Relaxed structures: P63/mmc CuAlO2(10-10) on Fd-3m MgAl2O4(100)

2 cells of CuAlO2(10-10) on 2 of MgAl2O4(100), with [1-210] along [011]; the film is strained by +0.9% and +0.6% in the plane and −0.4% along its normal. The learned potential PET-MAD placed the film on the substrate, for up to three pairs of terminations. DFT then relaxed up to 6 Å on each side of the interface, with the rest of the substrate held and the rest of the film rigid, and the same atoms of each slab alone.

The strained slab of P63/mmc CuAlO2(10-10) alone (32 Al, 32 Cu and 64 O atoms), relaxed in r2SCAN+rVV10:
128
Lattice="5.7005 0 0 0 11.401 0 0 0 32" pbc="T T F"
O 1.318 2.029 6.649
O 4.168 2.029 6.648
Cu 1.318 3.894 6.656
Cu 4.168 3.894 6.656
O 1.318 5.759 6.65
O 4.167 5.759 6.65
Al 2.743 1.265 7.456
Al 5.593 1.266 7.456
Al 2.743 6.523 7.457
Al 5.593 6.523 7.457
O 1.317 0.086 8.155
O 4.168 0.085 8.156
O 1.317 7.704 8.156
O 4.168 7.704 8.156
Cu 1.317 9.595 8.277
Cu 4.168 9.595 8.277
O 2.743 2.022 9.131
O 5.593 2.021 9.131
Cu 2.743 3.895 9.132
Cu 5.593 3.895 9.132
O 2.743 5.769 9.133
O 5.593 5.769 9.133
Al 1.318 1.018 9.881
Al 4.168 1.018 9.882
Al 1.318 6.773 9.883
Al 4.168 6.773 9.883
O 2.743 0.058 10.689
O 5.593 0.058 10.689
O 2.743 7.733 10.689
O 5.593 7.734 10.689
Cu 2.743 9.596 10.689
Cu 5.593 9.596 10.689
O 1.318 2.008 11.519
O 4.168 2.008 11.52
Cu 1.318 3.897 11.518
Cu 4.168 3.897 11.518
O 1.318 5.785 11.522
O 4.168 5.785 11.522
Al 2.743 1.047 12.333
Al 5.593 1.047 12.333
Al 2.743 6.747 12.335
Al 5.593 6.747 12.335
O 1.317 0.07 13.15
O 4.167 0.07 13.15
O 1.319 7.725 13.149
O 4.17 7.725 13.149
Cu 1.318 9.598 13.15
Cu 4.168 9.598 13.15
O 2.743 2.024 13.963
O 5.593 2.024 13.963
Cu 2.743 3.897 13.964
Cu 5.593 3.897 13.964
O 2.743 5.77 13.966
O 5.593 5.77 13.966
Al 1.318 1.047 14.778
Al 4.168 1.047 14.778
Al 1.318 6.747 14.78
Al 4.168 6.747 14.78
O 2.742 0.07 15.595
O 5.592 0.07 15.595
O 2.744 7.725 15.594
O 5.595 7.725 15.594
Cu 2.743 9.598 15.595
Cu 5.593 9.598 15.595
O 1.318 2.024 16.408
O 4.168 2.024 16.408
Cu 1.318 3.897 16.409
Cu 4.168 3.897 16.409
O 1.318 5.77 16.411
O 4.168 5.77 16.411
Al 2.743 1.047 17.223
Al 5.593 1.047 17.223
Al 2.743 6.747 17.225
Al 5.593 6.747 17.225
O 1.317 0.07 18.04
O 4.167 0.07 18.04
O 1.319 7.725 18.039
O 4.17 7.725 18.039
Cu 1.318 9.598 18.041
Cu 4.168 9.598 18.041
O 2.743 2.024 18.853
O 5.593 2.024 18.853
Cu 2.743 3.897 18.854
Cu 5.593 3.897 18.854
O 2.743 5.77 18.856
O 5.593 5.77 18.856
Al 1.318 1.047 19.668
Al 4.168 1.047 19.668
Al 1.318 6.747 19.67
Al 4.168 6.747 19.67
O 2.742 0.083 20.482
O 5.593 0.083 20.482
O 2.744 7.71 20.482
O 5.594 7.71 20.482
Cu 2.743 9.598 20.485
Cu 5.593 9.598 20.485
O 1.316 2.033 21.314
O 4.166 2.033 21.314
Cu 1.318 3.897 21.323
Cu 4.168 3.897 21.323
O 1.317 5.76 21.315
O 4.167 5.76 21.315
Al 2.741 1.071 22.122
Al 5.591 1.071 22.122
Al 2.741 6.723 22.123
Al 5.592 6.723 22.123
O 1.315 0.068 22.872
O 4.166 0.068 22.872
O 1.317 7.723 22.874
O 4.167 7.723 22.874
Cu 1.316 9.596 22.877
Cu 4.166 9.596 22.877
Cu 2.741 3.894 23.752
Cu 5.591 3.894 23.752
O 2.741 2.003 23.857
O 5.591 2.003 23.857
O 2.743 5.786 23.855
O 5.593 5.786 23.855
Al 1.317 0.827 24.557
Al 4.167 0.827 24.557
Al 1.318 6.961 24.558
Al 4.168 6.961 24.558
O 2.741 0.058 25.359
O 5.591 0.058 25.359
O 2.743 7.732 25.361
O 5.593 7.732 25.361
Cu 2.743 9.595 25.38
Cu 5.593 9.595 25.38
